Relaxed structures from a DFT study of these cases:
- an O vacancy with added 2 H near the interface of amorphous SiO2 on amorphous InGaZnO4 (model 2)
- an O vacancy near the interface of amorphous SiO2 on amorphous InGaZnO4 (model 2)

They can include metastable forms and reference structures, such as a clean host or a free molecule. Learned potentials proposed many of the starting structures, and made any amorphous part.

A periodic cell (Ga20H2In20O149Si35Zn20, charge +1, net moment 1 μB), relaxed in r2SCAN:
246
Lattice="11 0 0 0 11 0 0 0 26.7144" pbc="T T T"
In 10.982 9.047 0.009
In 8.411 5.805 0.062
O 3.535 9.033 0.133
Zn 9.021 1.188 0.209
O 6.995 1.477 0.169
O 7.248 3.976 0.524
Zn 10.763 3.531 0.552
O 6.715 6.918 0.724
O 6.798 9.494 0.865
Zn 5.9 0.177 0.96
Ga 2.561 10.512 1.041
O 9.736 10.567 0.965
Zn 2.651 7.544 1.188
O 9.73 7.827 1.254
Zn 2.408 2.57 1.655
O 3.941 6.23 1.668
O 4.222 0.06 1.759
O 9.587 2.45 1.799
O 1.432 9.183 1.751
O 1.067 4.099 1.944
O 1.641 0.867 2.079
O 9.084 5.351 2.08
In 8.485 9.243 2.226
Zn 10.699 6.593 2.325
Zn 10.611 0.733 2.356
In 7.897 3.468 2.553
In 5.707 6.668 2.554
O 3.501 3.295 3.015
O 1.473 6.848 2.956
In 2.834 5.237 3.159
O 6.623 2.034 3.344
O 7.445 7.666 3.424
Ga 4.55 10.287 3.434
O 8.964 10.797 3.542
O 6.743 5.094 3.631
Ga 1.622 8.627 3.553
In 0.021 3.626 3.666
O 3.512 8.776 3.689
O 6.358 10.227 3.687
Ga 8.478 6.017 3.81
Zn 4.855 2.43 4.045
Zn 1.992 0.917 4.122
O 0.239 1.688 4.202
Ga 7.389 0.678 4.367
O 9.156 4.112 4.393
O 4.423 6.285 4.412
O 10.029 6.817 4.402
O 3.871 0.655 4.472
O 0.969 10.085 4.529
Zn 10.181 0.227 5.048
O 1.536 4.653 5.045
Zn 6.78 8.693 5.022
Ga 5.746 5.191 5.322
Ga 3.697 7.744 5.433
O 8.669 1.361 5.597
O 4.586 3.7 5.63
O 1.729 7.836 5.573
O 4.982 9.059 5.929
In 0.277 6.235 5.976
Ga 2.781 3.684 6.138
O 6.648 6.767 6.144
O 6.155 1.053 6.172
O 7.987 9.598 6.206
O 2.446 1.856 6.331
Ga 1.21 9.561 6.322
In 9.033 3.273 6.389
O 7.073 4.267 6.398
In 4.298 0.144 6.509
O 0.08 10.997 6.87
O 3.952 6.761 7.043
H 10.582 8.439 7
O 9.575 5.356 7.115
Zn 7.801 0.438 7.175
Zn 6.128 2.753 7.237
Ga 7.741 5.828 7.334
O 2.703 9.915 7.286
Ga 0.958 1.556 7.411
O 10.881 3.038 7.409
Ga 9.026 8.752 7.401
Zn 5.576 7.83 7.458
O 2.678 4.22 7.907
H 9.973 10.741 7.889
O 8.03 2.266 8.115
O 1.009 6.332 8.162
Ga 2.971 6.037 8.383
O 8.249 7.46 8.415
O 9.157 10.382 8.393
O 4.449 0.626 8.594
Zn 10.987 4.59 8.601
Zn 3.332 2.599 8.875
O 5.363 3.112 8.962
O 5.476 8.796 9.046
O 1.682 1.47 9.097
O 7.187 5.293 9.068
In 3.574 9.745 9.192
Ga 0.772 7.737 9.518
O 2.648 7.734 9.656
Ga 8.616 2.674 9.798
O 4.176 5.767 9.831
Ga 5.657 4.659 9.922
Ga 8.717 6.156 9.853
O 0.547 9.535 10.027
O 9.507 4.374 10.129
O 9.971 1.494 10.212
Zn 9.863 10.546 10.229
O 10.327 7.045 10.343
In 5.288 1.352 10.413
Ga 0.702 2.015 10.536
In 6.811 8.754 10.586
O 3.698 2.639 10.845
O 1.06 3.822 10.874
O 7.346 2.122 11.081
O 3.489 10.561 11.098
Ga 3.714 7.048 11.211
O 7.884 7.015 11.269
O 6.049 10.613 11.366
O 8.645 9.666 11.473
Ga 2.759 3.894 11.697
O 5.908 4.709 11.757
In 1.58 10.113 11.772
Zn 10.591 4.657 11.941
O 5.32 7.843 11.943
O 0.918 1.092 12.105
O 3.001 5.66 12.292
In 9.64 7.907 12.336
O 2.714 8.24 12.36
In 7.585 0.38 12.482
Zn 6.939 3.353 12.656
In 6.709 6.309 12.877
O 10.788 6.273 12.915
In 4.348 9.658 12.86
Zn 1.48 6.998 13.24
O 0.276 9.089 13.289
O 6.196 1.833 13.522
O 2.624 3.373 13.456
O 8.096 4.698 13.542
O 10.355 3.443 13.63
O 9.008 0.681 13.832
O 2.429 10.488 13.839
In 0.966 2.08 13.914
O 8.144 7.57 13.881
O 5.636 10.47 14.23
In 3.468 5.03 14.324
O 5.278 6.193 14.459
Si 1.116 9.839 14.504
Si 9.195 4.079 14.602
Si 5.625 0.991 14.799
O 0.166 0.058 15.033
O 2.171 6.457 15.131
Si 9.522 10.977 15.163
O 4.156 1.509 15.254
Si 8.152 8.108 15.411
O 8.955 9.493 15.359
O 8.314 3.016 15.453
O 4.011 8.222 15.62
Si 5.287 7.226 15.75
O 1.405 8.864 15.746
O 1.647 2.465 15.759
O 9.86 5.022 15.76
O 6.587 8.142 15.848
O 6.601 1.159 16.091
Si 2.51 7.742 16.081
Si 3.171 2.388 16.17
O 3.899 3.954 16.19
O 9.19 0.785 16.509
Si 7.994 1.861 16.53
O 8.87 7.237 16.54
O 5.073 6.216 16.995
Si 9.412 5.832 17.098
Si 4.652 4.73 17.467
O 3.178 1.921 17.7
O 2.546 7.526 17.662
O 5.928 3.89 17.897
O 8.246 5.065 17.913
O 7.992 2.426 18.037
O 10.578 6.164 18.165
O 0.744 0.773 18.411
Si 7.416 3.838 18.545
O 3.615 4.816 18.671
Si 2.009 1.764 18.802
O 1.387 3.187 19.249
Si 2.57 7.919 19.234
O 9.854 9.769 19.247
O 2.991 9.454 19.496
Si 10.842 0.044 19.562
Si 10.848 6.547 19.727
O 1.119 7.535 19.806
O 2.867 1.086 20
O 3.637 7.029 20.037
O 7.396 3.886 20.15
Si 3.78 5.437 20.169
O 9.91 1.131 20.344
O 9.665 7.42 20.427
O 0.11 5.144 20.513
Si 9.267 8.985 20.591
O 0.939 10.498 20.636
Si 2.537 10.607 20.553
Si 1.241 3.984 20.653
O 5.245 5.213 20.726
O 7.673 9.048 20.942
O 2.635 4.724 21.048
Si 6.495 4.452 21.374
Si 9.369 0.588 21.783
O 0.955 2.85 21.767
O 9.792 9.974 21.828
O 7.746 0.541 21.873
O 3.156 10.498 22.012
O 5.898 3.233 22.245
Si 7.211 10.016 22.193
O 7.315 5.503 22.251
O 5.619 9.884 22.284
O 10.011 1.51 22.941
Si 4.391 10.621 23.019
Si 0.435 2.26 23.164
O 8.821 7.414 23.348
O 4.883 1.108 23.397
O 9.602 4.99 23.375
Si 8.251 5.896 23.503
Si 5.324 2.634 23.608
O 7.802 9.731 23.688
O 1.372 1.219 24.002
O 3.971 3.385 24.161
O 0.453 3.479 24.213
O 0.932 6.011 24.241
Si 8.857 8.686 24.349
O 3.9 9.929 24.385
Si 10.767 4.902 24.463
O 6.47 2.83 24.752
O 3.206 7.357 24.775
O 10.29 9.216 24.799
O 7.552 5.651 24.91
Si 2.043 6.381 25.355
O 5.582 8.3 25.424
Si 4.005 8.653 25.351
Si 1.213 1.269 25.625
Si 3.47 3.541 25.684
O 8.167 8.192 25.767
O 2.743 4.968 25.885
O 10.233 4.927 26.019
O 10.799 1.833 26.19
O 2.395 2.365 26.217
O 1.538 10.803 26.218
Si 6.371 2.931 26.368
Si 6.74 8.256 26.516
O 1.286 7.153 26.561
O 4.76 3.204 26.659

A periodic cell (Ga20H2In20O149Si35Zn20, charge -1, net moment 1 μB), relaxed in r2SCAN:
246
Lattice="11 0 0 0 11 0 0 0 26.7144" pbc="T T T"
In 0.027 9.041 0.022
O 7.019 1.454 0.108
In 8.44 5.808 0.076
O 3.581 9.051 0.113
Zn 9.055 1.145 0.22
O 7.271 3.959 0.495
Zn 10.739 3.505 0.587
O 6.747 6.936 0.716
O 6.839 9.506 0.884
Zn 5.933 0.188 0.953
O 9.778 10.534 0.985
Ga 2.593 10.525 1.061
Zn 2.728 7.531 1.165
O 9.749 7.784 1.201
O 4.022 6.207 1.623
Zn 2.394 2.553 1.705
O 1.491 9.172 1.73
O 4.264 0.093 1.756
O 9.557 2.385 1.76
O 1.049 4.054 1.962
O 9.114 5.297 2.03
O 1.647 0.854 2.09
Zn 10.768 6.548 2.247
In 8.544 9.219 2.259
Zn 10.597 0.712 2.448
In 7.91 3.432 2.55
In 5.743 6.714 2.571
O 1.563 6.825 2.82
O 3.587 3.316 2.936
In 2.898 5.237 3.142
O 6.623 2.007 3.355
O 7.514 7.662 3.437
Ga 4.638 10.302 3.428
Ga 1.786 8.59 3.529
O 3.709 8.731 3.54
O 6.781 5.081 3.594
O 9.003 10.792 3.573
In 0.079 3.618 3.752
Ga 8.519 5.968 3.762
O 6.433 10.209 3.756
Zn 4.844 2.416 4.052
Zn 1.967 0.843 4.176
O 0.214 1.65 4.237
O 10.12 6.741 4.212
Ga 7.386 0.693 4.442
O 9.156 4.058 4.355
O 4.501 6.246 4.37
O 3.884 0.637 4.472
O 1.072 10.05 4.47
O 1.582 4.651 5.012
Zn 6.962 8.704 5.128
Zn 10.124 0.14 5.164
Ga 5.784 5.158 5.306
O 1.98 7.77 5.326
Ga 3.843 7.715 5.397
O 4.576 3.683 5.623
O 8.645 1.345 5.671
In 0.341 6.407 5.841
O 5.077 9.043 5.944
O 6.707 6.762 6.087
O 6.159 0.987 6.216
Ga 2.771 3.671 6.159
H 10.841 8.399 6.332
Ga 1.111 9.442 6.271
O 8.28 9.584 6.286
O 2.411 1.848 6.367
In 9.038 3.258 6.405
O 7.076 4.236 6.381
In 4.272 0.087 6.511
O 9.6 5.355 6.94
O 0.051 10.948 6.881
O 4.065 6.679 6.993
Zn 6.133 2.722 7.236
O 2.653 9.813 7.218
Zn 7.801 0.383 7.331
Ga 7.801 5.833 7.288
Ga 0.883 1.493 7.423
O 10.865 3.042 7.47
Zn 5.637 7.774 7.481
O 1.132 6.449 7.831
Ga 8.965 8.859 7.804
O 2.62 4.233 7.923
O 7.999 2.249 8.157
Ga 2.961 6.091 8.306
Zn 0.075 4.76 8.374
O 8.186 7.338 8.433
H 10.526 8.641 8.373
O 4.387 0.552 8.585
Zn 3.228 2.587 8.878
O 5.271 3.091 8.922
O 7.148 5.187 8.982
O 8.187 10.12 8.974
O 1.625 1.396 9.116
O 5.323 8.654 9.09
In 3.475 9.673 9.147
Ga 0.506 7.601 9.396
O 2.419 7.721 9.668
O 4.137 5.815 9.777
O 10.486 6.094 9.787
Ga 8.514 2.545 9.886
Ga 5.59 4.661 9.856
Ga 8.614 5.907 9.928
O 9.916 1.368 10.163
Zn 9.594 10.487 10.303
In 5.226 1.337 10.357
In 6.869 8.881 10.428
Ga 0.626 1.915 10.556
O 8.976 4.156 10.687
O 10.951 9 10.702
O 3.648 2.633 10.844
O 0.962 3.691 10.977
O 3.26 10.501 11.034
O 7.207 1.957 11.111
Ga 3.675 7.056 11.172
O 8.019 7.1 11.215
O 5.854 10.589 11.376
Ga 2.674 3.858 11.707
O 5.93 4.753 11.679
O 8.451 9.728 11.761
Zn 10.475 4.652 11.887
O 5.333 7.837 11.879
In 1.449 9.987 11.851
O 0.806 1 12.151
O 2.965 5.639 12.244
In 9.626 8.065 12.399
O 2.74 8.219 12.401
Zn 7.004 3.387 12.527
In 7.356 0.337 12.643
O 10.777 6.371 12.658
In 6.727 6.369 12.781
In 4.333 9.683 12.751
Zn 1.419 7.041 13.243
O 2.606 3.386 13.493
O 0.314 8.983 13.538
O 6.156 1.998 13.601
O 8.012 4.708 13.614
O 10.32 3.487 13.681
O 8.901 0.719 13.904
In 0.912 2.111 13.894
O 8.172 7.514 13.927
O 2.422 10.493 13.876
O 5.635 10.585 14.159
In 3.46 5.1 14.263
O 5.273 6.246 14.414
Si 9.142 4.1 14.628
Si 1.145 9.882 14.631
Si 5.582 1.088 14.81
O 0.131 0.094 15.064
O 2.15 6.534 15.127
Si 9.485 10.992 15.184
O 4.097 1.529 15.271
Si 8.151 8.107 15.428
O 8.965 9.483 15.362
O 8.333 3.037 15.547
Si 5.298 7.246 15.718
O 4.027 8.249 15.659
O 1.588 2.491 15.765
O 9.818 5.09 15.754
O 6.58 8.188 15.833
O 1.483 8.99 15.933
O 6.545 1.198 16.125
Si 3.118 2.448 16.146
Si 2.53 7.78 16.114
O 3.866 4.005 16.173
O 9.13 0.744 16.565
Si 7.962 1.853 16.564
O 8.818 7.273 16.625
O 5.122 6.222 16.966
Si 9.386 5.854 17.114
Si 4.654 4.754 17.441
O 3.163 1.989 17.683
O 2.593 7.464 17.685
O 5.914 3.896 17.895
O 8.249 5.053 17.939
O 7.955 2.402 18.083
O 10.572 6.164 18.174
O 0.748 0.793 18.393
Si 7.398 3.833 18.551
O 3.638 4.862 18.668
Si 2.007 1.792 18.781
O 1.38 3.206 19.248
Si 2.582 7.919 19.235
O 9.871 9.776 19.236
Si 10.855 0.056 19.542
O 3.004 9.46 19.467
Si 10.86 6.557 19.725
O 1.118 7.562 19.794
O 2.879 1.099 19.964
O 3.626 7.048 20.089
O 7.388 3.894 20.157
Si 3.799 5.455 20.174
O 9.927 1.142 20.329
O 9.677 7.429 20.429
O 0.142 5.166 20.527
Si 2.556 10.621 20.52
Si 9.287 8.996 20.582
O 0.959 10.511 20.61
Si 1.26 3.992 20.659
O 5.267 5.257 20.738
O 7.694 9.063 20.929
O 2.667 4.711 21.046
Si 6.503 4.469 21.384
Si 9.39 0.601 21.77
O 0.976 2.846 21.76
O 9.817 9.988 21.811
O 7.767 0.554 21.852
O 3.19 10.512 21.972
O 5.88 3.247 22.228
Si 7.238 10.028 22.186
O 7.343 5.5 22.263
O 5.647 9.888 22.268
O 10.03 1.52 22.927
Si 4.412 10.621 22.999
Si 0.461 2.258 23.165
O 8.837 7.436 23.335
O 4.905 1.106 23.375
O 9.644 5.017 23.373
Si 8.287 5.911 23.509
Si 5.33 2.639 23.599
O 7.845 9.756 23.671
O 1.392 1.211 23.993
O 3.973 3.374 24.149
O 0.483 3.485 24.195
O 0.98 6.006 24.226
Si 8.89 8.704 24.349
O 3.911 9.913 24.344
Si 10.805 4.908 24.47
O 6.492 2.842 24.718
O 3.268 7.346 24.761
O 10.329 9.219 24.792
O 7.592 5.67 24.914
Si 2.094 6.38 25.342
Si 4.046 8.657 25.341
O 5.631 8.339 25.412
Si 1.234 1.264 25.626
Si 3.487 3.526 25.686
O 8.189 8.228 25.752
O 2.781 4.965 25.872
O 10.271 4.919 26.016
O 10.81 1.823 26.157
O 2.407 2.364 26.203
O 1.58 10.804 26.214
Si 6.402 2.918 26.343
O 1.339 7.166 26.53
Si 6.776 8.28 26.525
O 4.789 3.177 26.628

A periodic cell (Ga20H2In20O149Si35Zn20), relaxed in r2SCAN:
246
Lattice="11 0 0 0 11 0 0 0 26.7144" pbc="T T T"
In 8.387 5.759 0.089
In 10.968 9.012 0.061
Zn 9.015 1.14 0.237
O 6.979 1.429 0.179
O 3.494 9.03 0.15
O 7.224 3.931 0.541
Zn 10.726 3.492 0.602
O 6.694 6.888 0.727
O 6.795 9.466 0.9
O 9.721 10.525 1.006
Zn 5.915 0.162 1.073
Ga 2.524 10.502 1.095
Zn 2.637 7.547 1.245
O 9.704 7.777 1.28
Zn 2.37 2.52 1.722
O 3.924 6.203 1.661
O 4.2 0.034 1.79
O 9.549 2.389 1.801
O 1.399 9.167 1.806
O 1.025 4.056 2.001
O 1.613 0.832 2.149
O 9.06 5.282 2.08
Zn 10.689 6.539 2.345
In 8.47 9.202 2.271
Zn 10.566 0.689 2.443
In 7.868 3.386 2.579
In 5.69 6.605 2.557
O 1.472 6.829 2.95
O 3.539 3.299 2.968
In 2.807 5.21 3.164
O 6.615 1.939 3.376
O 7.435 7.595 3.432
Ga 4.52 10.244 3.46
O 6.711 5.026 3.624
Ga 1.589 8.597 3.63
O 8.957 10.737 3.597
In 0.005 3.59 3.745
O 3.488 8.73 3.684
O 6.334 10.18 3.678
Ga 8.454 5.935 3.812
Zn 4.835 2.378 4.037
O 0.161 1.632 4.227
Zn 1.931 0.854 4.272
O 9.107 4.038 4.401
O 4.395 6.235 4.395
O 10.05 6.671 4.358
O 3.86 0.621 4.493
Ga 7.365 0.595 4.481
O 0.962 10.033 4.646
Zn 6.755 8.627 5.018
O 1.492 4.622 5.06
Zn 10.146 0.127 5.153
Ga 5.694 5.125 5.319
Ga 3.67 7.687 5.432
O 4.522 3.644 5.599
O 1.72 7.781 5.574
O 8.659 1.315 5.67
O 4.969 8.988 5.905
Ga 2.721 3.612 6.133
In 0.211 6.253 6.055
O 6.606 6.697 6.106
O 7.886 9.679 6.15
O 6.164 1.031 6.191
O 2.313 1.801 6.265
In 9.01 3.229 6.419
O 7.015 4.203 6.393
In 4.358 0.079 6.506
Ga 1.195 9.489 6.497
H 10.067 8.133 6.677
O 3.943 6.683 7.022
O 10.995 10.903 6.951
O 9.513 5.296 7.118
Zn 7.827 0.403 7.321
Zn 6.12 2.7 7.283
Ga 7.683 5.76 7.326
O 2.781 9.953 7.267
Ga 0.872 1.462 7.427
O 10.861 2.997 7.434
Ga 8.825 8.779 7.418
Zn 5.545 7.768 7.461
O 2.743 4.118 7.899
H 0.684 8.628 7.87
O 8.015 2.262 8.143
O 1.032 6.148 8.122
Ga 2.946 5.957 8.354
O 8.039 7.39 8.367
O 4.461 0.651 8.59
Zn 0.019 4.524 8.649
O 8.431 10.069 8.749
Zn 3.333 2.514 8.874
O 5.37 3.084 9.004
O 5.43 8.778 9.02
O 1.666 1.42 9.093
O 7.221 5.16 9.082
In 3.575 9.755 9.193
Ga 0.753 7.894 9.319
O 2.629 7.756 9.61
Ga 8.607 2.724 9.806
O 4.162 5.752 9.795
Ga 8.716 6.173 9.789
Ga 5.647 4.652 9.928
Zn 9.848 10.564 9.991
O 9.524 4.397 10.14
O 10.311 7.129 10.136
O 9.957 1.51 10.162
O 0.499 9.587 10.222
In 7.06 8.933 10.266
In 5.279 1.357 10.442
Ga 0.689 2.006 10.518
O 1.061 3.827 10.816
O 3.682 2.644 10.858
O 7.359 2.182 11.097
Ga 3.726 7.092 11.139
O 3.531 10.639 11.076
O 7.917 7.113 11.175
O 6.128 10.628 11.299
O 8.734 9.751 11.513
Ga 2.749 3.937 11.662
O 5.899 4.759 11.759
O 5.354 7.869 11.826
In 1.626 10.183 11.829
Zn 10.605 4.689 11.9
O 0.916 1.155 12.117
O 2.994 5.711 12.233
In 9.694 7.986 12.209
O 2.781 8.309 12.323
In 7.672 0.422 12.413
Zn 6.917 3.405 12.673
In 4.475 9.651 12.732
O 10.829 6.346 12.769
In 6.722 6.426 12.771
Zn 1.483 7.125 13.198
O 2.603 3.454 13.439
O 0.346 9.05 13.373
O 6.196 1.835 13.469
O 8.078 4.752 13.533
O 10.351 3.502 13.602
O 9.005 0.75 13.85
O 8.206 7.594 13.822
O 2.447 10.547 13.846
In 0.963 2.14 13.905
O 5.614 10.482 14.209
In 3.47 5.121 14.262
O 5.289 6.254 14.402
Si 1.158 9.887 14.541
Si 9.179 4.119 14.572
Si 5.621 1.006 14.75
O 0.174 0.099 15.028
O 2.18 6.553 15.089
Si 9.533 0.009 15.151
O 4.168 1.568 15.219
Si 8.197 8.123 15.349
O 8.98 9.519 15.336
O 8.309 3.046 15.427
O 1.649 2.508 15.748
O 9.858 5.036 15.748
Si 5.324 7.255 15.713
O 4.056 8.26 15.65
O 6.631 8.159 15.791
O 1.48 8.972 15.827
O 6.599 1.18 16.047
Si 3.181 2.44 16.134
Si 2.549 7.797 16.083
O 3.894 4.012 16.154
O 9.186 0.807 16.503
Si 7.988 1.882 16.494
O 8.896 7.261 16.507
O 5.13 6.233 16.957
Si 9.406 5.851 17.079
Si 4.662 4.765 17.432
O 3.188 1.962 17.666
O 2.578 7.5 17.657
O 5.917 3.901 17.883
O 8.232 5.092 17.9
O 7.983 2.448 18.005
O 10.568 6.162 18.162
O 0.76 0.779 18.397
Si 7.406 3.854 18.524
O 3.631 4.857 18.646
Si 2.031 1.771 18.774
Si 2.584 7.912 19.221
O 9.877 9.768 19.247
O 1.402 3.182 19.25
O 2.999 9.45 19.473
Si 10.861 0.051 19.551
Si 10.859 6.541 19.719
O 1.13 7.53 19.789
O 2.901 1.081 19.958
O 7.387 3.879 20.135
O 3.646 7.039 20.053
Si 3.795 5.444 20.157
O 9.921 1.131 20.336
O 9.686 7.419 20.433
O 0.129 5.14 20.509
Si 2.562 10.61 20.528
Si 9.291 8.985 20.593
O 0.963 10.516 20.625
Si 1.259 3.978 20.654
O 5.256 5.213 20.727
O 7.697 9.045 20.95
O 2.656 4.718 21.033
Si 6.497 4.435 21.375
Si 9.387 0.586 21.778
O 0.983 2.848 21.778
O 9.819 9.976 21.824
O 7.764 0.532 21.878
O 3.189 10.498 21.983
Si 7.234 10.006 22.207
O 5.885 3.226 22.254
O 7.33 5.471 22.258
O 5.643 9.865 22.307
O 10.027 1.513 22.931
Si 4.4 10.598 23.024
Si 0.454 2.251 23.175
O 4.887 1.087 23.4
O 9.61 4.971 23.398
O 8.811 7.393 23.365
Si 8.254 5.869 23.521
Si 5.316 2.618 23.62
O 7.836 9.725 23.696
O 1.369 1.198 24.021
O 3.958 3.354 24.18
O 0.469 3.468 24.223
O 0.925 5.997 24.282
Si 8.859 8.659 24.376
O 3.875 9.897 24.371
Si 10.768 4.88 24.496
O 6.464 2.802 24.763
O 3.199 7.336 24.81
O 10.295 9.168 24.836
O 7.549 5.621 24.923
Si 2.04 6.36 25.398
Si 3.982 8.647 25.378
O 5.564 8.313 25.455
Si 1.193 1.249 25.648
Si 3.454 3.506 25.709
O 8.145 8.175 25.78
O 2.739 4.94 25.907
O 10.222 4.888 26.045
O 10.772 1.814 26.189
O 2.37 2.344 26.242
O 1.515 10.789 26.256
Si 6.358 2.882 26.383
Si 6.727 8.241 26.543
O 1.281 7.127 26.602
O 4.748 3.155 26.668

A periodic cell (Ga20H2In20O149Si35Zn20, charge +2), relaxed in r2SCAN:
246
Lattice="11 0 0 0 11 0 0 0 26.7144" pbc="T T T"
In 8.393 5.784 0.027
O 6.994 1.446 0.152
O 3.522 9.066 0.154
O 7.28 3.93 0.527
Zn 10.771 3.566 0.589
O 6.712 6.905 0.69
O 9.643 10.554 0.806
O 6.771 9.484 0.852
Zn 5.868 0.155 0.954
Ga 2.537 10.532 1.067
Zn 2.668 7.562 1.205
O 9.744 7.867 1.251
O 3.961 6.228 1.647
Zn 2.439 2.578 1.672
O 4.173 0.156 1.769
O 1.386 9.243 1.776
O 9.745 2.503 1.978
O 1.111 4.12 1.965
O 9.108 5.37 2.026
Zn 10.551 0.661 2.146
O 1.533 0.918 2.147
Zn 10.75 6.603 2.248
In 8.478 9.271 2.196
In 5.73 6.676 2.523
In 7.954 3.491 2.574
O 1.518 6.881 2.902
O 3.534 3.304 3.022
In 2.853 5.25 3.148
O 6.657 2.093 3.376
O 7.463 7.705 3.367
Ga 4.575 10.369 3.444
O 9.044 10.901 3.426
In 0.049 3.496 3.633
O 6.806 5.134 3.611
Ga 1.635 8.664 3.561
O 3.545 8.854 3.632
O 6.396 10.306 3.624
Ga 8.533 6.063 3.751
Zn 1.997 0.899 4.103
Zn 4.892 2.491 4.078
O 10.07 6.92 4.292
Ga 7.426 0.723 4.391
O 9.239 4.176 4.368
O 4.497 6.345 4.369
O 3.867 0.71 4.511
O 0.94 10.127 4.578
O 0.507 1.88 4.766
Zn 10.252 0.335 4.943
O 1.627 4.713 5.029
Zn 6.826 8.74 4.964
Ga 5.831 5.267 5.309
Ga 3.766 7.806 5.368
O 1.818 7.876 5.425
O 8.743 1.434 5.564
O 4.64 3.806 5.638
In 0.336 6.304 5.808
O 5.033 9.132 5.895
O 8.119 9.71 5.988
O 6.744 6.842 6.075
O 6.212 1.093 6.154
Ga 2.853 3.816 6.177
Ga 1.165 9.486 6.348
In 9.092 3.351 6.38
O 7.145 4.352 6.392
In 4.325 0.2 6.538
O 2.709 2.003 6.648
O 0.116 0.11 6.933
O 9.664 5.425 6.945
H 10.686 8.633 6.894
O 4.04 6.812 6.971
Zn 7.892 0.525 7.185
Zn 6.192 2.823 7.197
Ga 7.881 5.961 7.303
Ga 8.989 8.891 7.335
O 2.672 9.912 7.274
Ga 1.027 1.697 7.394
Zn 5.675 7.863 7.391
O 10.895 3.121 7.491
H 10.361 10.914 7.603
O 1.134 6.628 7.83
O 2.561 4.395 7.944
O 8.055 2.341 8.122
Ga 3.021 6.205 8.335
O 8.306 7.557 8.321
O 9.103 10.428 8.34
Zn 0.212 4.788 8.379
O 4.588 0.443 8.598
Zn 3.268 2.708 8.848
O 5.3 3.128 8.871
O 7.235 5.32 8.987
O 1.676 1.47 9.112
O 5.439 8.631 9.061
In 3.592 9.647 9.151
Ga 0.642 7.475 9.498
O 2.538 7.662 9.697
Ga 5.676 4.662 9.836
O 4.247 5.829 9.765
O 10.517 6.037 9.76
Ga 8.553 2.49 9.875
Ga 8.697 5.762 10.041
O 9.949 1.353 10.214
Zn 9.664 10.444 10.165
In 5.233 1.301 10.373
O 0.062 8.978 10.441
Ga 0.658 1.917 10.558
In 6.803 8.659 10.56
O 3.705 2.642 10.802
O 9.008 4.062 10.762
O 0.996 3.691 10.982
O 3.301 10.464 11.014
O 7.215 1.876 11.056
Ga 3.74 6.972 11.223
O 8.053 6.994 11.245
O 5.864 10.491 11.363
O 8.484 9.652 11.524
O 6.027 4.687 11.648
Ga 2.706 3.803 11.722
In 1.474 9.956 11.779
O 5.37 7.749 11.935
Zn 10.517 4.547 12.005
O 0.871 0.964 12.12
O 3.017 5.575 12.268
In 9.621 8.024 12.399
O 2.76 8.173 12.376
Zn 7.054 3.3 12.531
O 10.834 6.364 12.55
In 7.361 0.249 12.595
In 4.309 9.639 12.803
In 6.768 6.243 12.861
Zn 1.469 6.962 13.241
O 0.299 9.003 13.386
O 2.632 3.306 13.481
O 6.169 1.913 13.554
O 8.073 4.63 13.616
O 10.364 3.408 13.705
O 8.907 0.543 13.838
O 2.427 10.442 13.833
In 0.961 2.011 13.913
O 8.182 7.492 13.898
O 5.647 10.521 14.137
In 3.467 4.994 14.318
O 5.277 6.154 14.414
Si 1.134 9.826 14.558
Si 9.181 4.018 14.666
Si 5.596 1.027 14.796
O 0.139 0.039 15.017
O 2.144 6.443 15.102
Si 9.491 10.896 15.168
O 4.115 1.467 15.264
Si 8.144 8.039 15.432
O 9.032 9.371 15.377
O 8.353 2.942 15.533
O 4.003 8.178 15.585
Si 5.285 7.191 15.703
O 1.621 2.431 15.763
O 9.851 5.015 15.774
O 6.559 8.15 15.766
O 1.428 8.873 15.811
O 6.564 1.122 16.095
Si 2.512 7.711 16.082
Si 3.145 2.37 16.178
O 3.892 3.931 16.181
O 9.137 0.664 16.53
Si 7.97 1.771 16.57
O 8.736 7.142 16.607
O 5.103 6.18 16.953
Si 9.393 5.775 17.14
Si 4.67 4.705 17.453
O 3.164 1.921 17.71
O 2.576 7.47 17.657
O 5.942 3.856 17.878
O 8.306 4.932 17.974
O 7.944 2.305 18.085
O 10.569 6.174 18.17
O 0.728 0.771 18.41
Si 7.408 3.74 18.571
O 3.635 4.81 18.657
Si 1.993 1.758 18.81
Si 2.577 7.904 19.223
O 1.374 3.182 19.256
O 9.827 9.773 19.251
O 2.994 9.442 19.473
Si 10.831 0.036 19.561
Si 10.849 6.553 19.732
O 1.12 7.54 19.789
O 2.848 1.073 20.005
O 3.637 7.02 20.041
O 7.363 3.791 20.173
Si 3.789 5.428 20.158
O 9.918 1.132 20.357
O 9.668 7.424 20.439
O 0.12 5.152 20.521
Si 2.528 10.584 20.539
Si 9.256 8.985 20.598
O 0.931 10.466 20.619
Si 1.244 3.987 20.655
O 5.259 5.21 20.71
O 2.649 4.709 21.038
O 7.662 9.048 20.954
Si 6.48 4.421 21.374
Si 9.364 0.588 21.788
O 0.956 2.86 21.781
O 9.783 9.975 21.835
O 7.74 0.546 21.883
O 3.144 10.471 22.002
O 7.333 5.464 22.229
Si 7.202 10.021 22.2
O 5.847 3.238 22.265
O 5.611 9.886 22.309
O 10.005 1.509 22.954
Si 4.366 10.614 23.019
Si 0.429 2.261 23.168
O 8.795 7.405 23.328
O 4.841 1.105 23.406
O 9.615 4.992 23.38
Si 8.249 5.879 23.482
Si 5.288 2.627 23.62
O 7.801 9.738 23.696
O 1.353 1.219 24.029
O 3.942 3.378 24.194
O 0.454 3.471 24.234
O 0.938 6.01 24.265
Si 8.852 8.675 24.327
O 3.861 9.937 24.392
Si 10.773 4.899 24.471
O 6.445 2.814 24.761
O 3.198 7.364 24.813
O 10.296 9.19 24.763
O 7.539 5.627 24.886
Si 2.042 6.38 25.382
O 5.566 8.32 25.42
Si 3.988 8.672 25.365
Si 1.183 1.296 25.643
Si 3.459 3.545 25.717
O 8.166 8.183 25.752
O 2.738 4.972 25.925
O 10.236 4.924 26.028
O 10.753 1.851 26.215
O 2.365 2.379 26.261
O 1.499 10.839 26.268
Si 6.364 2.914 26.375
Si 6.736 8.251 26.494
O 1.283 7.159 26.589
Zn 8.96 1.122 26.689
O 4.756 3.192 26.686
In 10.979 9.02 26.682
